Relaxed structures: R-3m Bi(01-12) on Pm-3m ScPt3(111)

6 cells of Bi(01-12) on 5 of ScPt3(111), with [01-1-1] along [1-21]; the film is strained by +3.5% and +1.6% in the plane and −0.7% along its normal. The learned potential PET-MAD placed the film on the substrate, for up to three pairs of terminations. DFT then relaxed up to 6 Å on each side of the interface, with the rest of the substrate held and the rest of the film rigid, and the same atoms of each slab alone.

The interface (Bi48Pt90Sc30), relaxed in r2SCAN+rVV10:
168
Lattice="0 9.7329 0 -14.0482 -4.8664 0 0 0 38.4" pbc="T T F"
Sc -11.242 -3.241 7.402
Pt -12.671 -0.822 7.431
Pt -9.809 -0.824 7.431
Pt -7.052 -0.822 7.431
Pt -4.189 -0.824 7.431
Sc -8.432 1.625 7.402
Sc -2.813 1.626 7.402
Pt -11.241 1.657 7.432
Pt -5.622 1.657 7.432
Pt -0.002 1.657 7.432
Pt -12.618 4.043 7.431
Pt -9.862 4.044 7.431
Pt -6.999 4.043 7.431
Pt -4.242 4.044 7.431
Pt -1.38 4.043 7.431
Pt -8.431 6.524 7.432
Sc -5.623 6.492 7.402
Pt -2.812 6.524 7.432
Sc -0.004 6.492 7.402
Pt -1.433 8.911 7.431
Pt -12.642 -4.05 9.712
Pt -11.239 -1.621 9.711
Sc -8.43 -1.62 9.673
Pt -5.62 -1.622 9.711
Pt -12.646 0.815 9.711
Pt -9.832 0.816 9.712
Pt -7.027 0.815 9.711
Pt -4.213 0.816 9.712
Pt -1.408 0.815 9.711
Sc -11.24 3.246 9.673
Pt -8.43 3.245 9.711
Sc -5.62 3.246 9.673
Pt -2.81 3.245 9.711
Sc -0.001 3.246 9.673
Pt -9.837 5.682 9.711
Pt -7.022 5.683 9.712
Pt -4.217 5.682 9.711
Pt -1.403 5.683 9.712
Sc -2.811 8.113 9.673
Pt -0.001 8.111 9.711
Pt -12.643 -2.433 11.983
Pt -9.834 -2.433 11.983
Pt -7.024 -2.433 11.983
Sc -11.239 0 11.983
Pt -8.429 0 11.983
Sc -5.619 0 11.983
Pt -2.81 0 11.983
Sc 0 0 11.983
Pt -12.643 2.433 11.983
Pt -9.834 2.433 11.983
Pt -7.024 2.433 11.983
Pt -4.215 2.433 11.983
Pt -1.405 2.433 11.983
Pt -11.239 4.866 11.983
Sc -8.429 4.866 11.983
Pt -5.619 4.866 11.983
Sc -2.81 4.866 11.983
Pt 0 4.866 11.983
Pt -4.215 7.3 11.983
Pt -1.405 7.3 11.983
Sc -11.239 -3.244 14.277
Pt -12.643 -0.811 14.277
Pt -9.834 -0.811 14.277
Pt -7.024 -0.811 14.277
Pt -4.215 -0.811 14.277
Pt -11.239 1.622 14.277
Sc -8.429 1.622 14.277
Pt -5.619 1.622 14.277
Sc -2.81 1.622 14.277
Pt 0 1.622 14.277
Pt -12.643 4.055 14.277
Pt -9.834 4.055 14.277
Pt -7.024 4.055 14.277
Pt -4.215 4.055 14.277
Pt -1.405 4.055 14.277
Pt -8.429 6.489 14.277
Sc -5.619 6.489 14.277
Pt -2.81 6.489 14.277
Sc 0 6.489 14.277
Pt -1.405 8.922 14.277
Pt -12.632 -4.045 16.545
Pt -8.426 3.226 16.546
Pt -4.223 5.691 16.548
Pt -11.243 -1.613 16.581
Sc -8.43 -1.641 16.6
Pt -5.617 -1.613 16.586
Pt -12.664 0.812 16.568
Pt -9.835 0.813 16.555
Pt -7.023 0.814 16.555
Pt -4.195 0.814 16.561
Pt -1.401 0.802 16.553
Pt -14.032 3.24 16.554
Sc -11.239 3.241 16.594
Sc -5.616 3.243 16.595
Pt -2.827 3.242 16.55
Sc -0.003 3.247 16.597
Pt -9.831 5.69 16.56
Pt -7.025 5.69 16.558
Pt -1.404 5.67 16.561
Sc -2.805 8.11 16.596
Sc -8.426 4.817 18.735
Sc -11.253 0.026 18.77
Pt -8.427 -0.046 18.83
Sc -5.603 0.031 18.768
Pt -1.391 2.42 18.819
Sc -14.028 4.866 18.755
Pt -11.247 4.877 18.831
Pt -5.606 4.884 18.829
Sc -2.82 4.868 18.753
Pt -1.409 7.29 18.832
Pt -9.857 -2.452 18.904
Pt -12.628 -2.449 18.863
Pt -2.773 0.001 18.903
Pt -12.68 2.432 18.912
Pt -9.82 2.401 18.902
Pt -7.037 2.405 18.907
Pt -4.167 2.44 18.916
Pt -0.026 4.857 18.938
Pt -7.003 7.276 18.91
Pt -4.223 7.294 18.872
Bi -8.41 1.367 21.242
Bi -10.966 3.493 21.181
Bi -5.815 3.468 21.16
Bi -8.412 6.394 21.322
Bi -3.624 1.116 21.369
Bi -13.168 1.165 21.398
Bi -1.422 3.519 21.363
Bi -1.274 8.382 21.395
Bi -13.121 -3.309 21.468
Bi -6.016 -1.359 21.469
Bi -10.739 -1.337 21.482
Bi -3.628 6.426 21.463
Bi -8.184 1.453 24.69
Bi -12.875 -3.479 24.796
Bi -10.475 -0.55 24.758
Bi -5.868 -0.539 24.768
Bi -12.84 1.398 24.76
Bi -3.524 1.41 24.754
Bi -10.505 4.314 24.778
Bi -5.835 4.314 24.797
Bi -1.134 4.311 24.792
Bi -8.183 6.266 24.803
Bi -3.499 6.26 24.806
Bi -1.174 9.181 24.791
Bi -12.863 -3.025 27.998
Bi -10.522 -1.009 27.995
Bi -5.839 -1.009 27.995
Bi -12.863 1.842 27.998
Bi -8.18 1.842 27.998
Bi -3.498 1.842 27.998
Bi -10.522 3.857 27.995
Bi -5.839 3.857 27.995
Bi -1.156 3.857 27.995
Bi -8.18 6.708 27.998
Bi -3.498 6.708 27.998
Bi -1.156 8.724 27.995
Bi -12.864 -3.408 31.03
Bi -10.523 -0.53 31.044
Bi -5.841 -0.53 31.044
Bi -12.864 1.459 31.03
Bi -8.181 1.459 31.03
Bi -3.498 1.459 31.03
Bi -10.523 4.336 31.044
Bi -5.841 4.336 31.044
Bi -1.158 4.336 31.044
Bi -8.181 6.325 31.03
Bi -3.498 6.325 31.03
Bi -1.158 9.203 31.044

The strained slab of R-3m Bi(01-12) alone (Bi48), relaxed in r2SCAN+rVV10:
48
Lattice="0 9.7329 0 -14.0482 -4.8664 0 0 0 23.04" pbc="T T F"
Bi -12.904 -3.242 6.785
Bi -10.566 -1.258 6.769
Bi -5.884 -1.257 6.769
Bi -12.904 1.624 6.785
Bi -8.222 1.624 6.784
Bi -3.538 1.624 6.785
Bi -10.567 3.609 6.769
Bi -5.884 3.608 6.769
Bi -1.201 3.609 6.769
Bi -8.221 6.49 6.785
Bi -3.538 6.491 6.785
Bi -1.201 8.475 6.769
Bi -12.906 -3.665 9.803
Bi -10.558 -0.812 9.796
Bi -5.876 -0.812 9.797
Bi -12.906 1.201 9.803
Bi -8.223 1.201 9.802
Bi -3.541 1.201 9.803
Bi -10.558 4.054 9.797
Bi -5.875 4.054 9.796
Bi -1.193 4.055 9.797
Bi -8.223 6.067 9.803
Bi -3.541 6.068 9.803
Bi -1.192 8.921 9.797
Bi -12.865 -2.975 13.262
Bi -10.524 -0.96 13.26
Bi -5.841 -0.96 13.26
Bi -12.865 1.891 13.262
Bi -8.182 1.891 13.262
Bi -3.499 1.891 13.262
Bi -10.524 3.907 13.26
Bi -5.841 3.907 13.26
Bi -1.158 3.907 13.26
Bi -8.182 6.758 13.262
Bi -3.499 6.758 13.262
Bi -1.158 8.773 13.26
Bi -12.865 -3.359 16.294
Bi -10.525 -0.481 16.308
Bi -5.842 -0.481 16.308
Bi -12.865 1.508 16.294
Bi -8.183 1.508 16.294
Bi -3.5 1.508 16.294
Bi -10.525 4.386 16.308
Bi -5.842 4.386 16.308
Bi -1.159 4.386 16.308
Bi -8.183 6.374 16.294
Bi -3.5 6.374 16.294
Bi -1.159 9.252 16.308
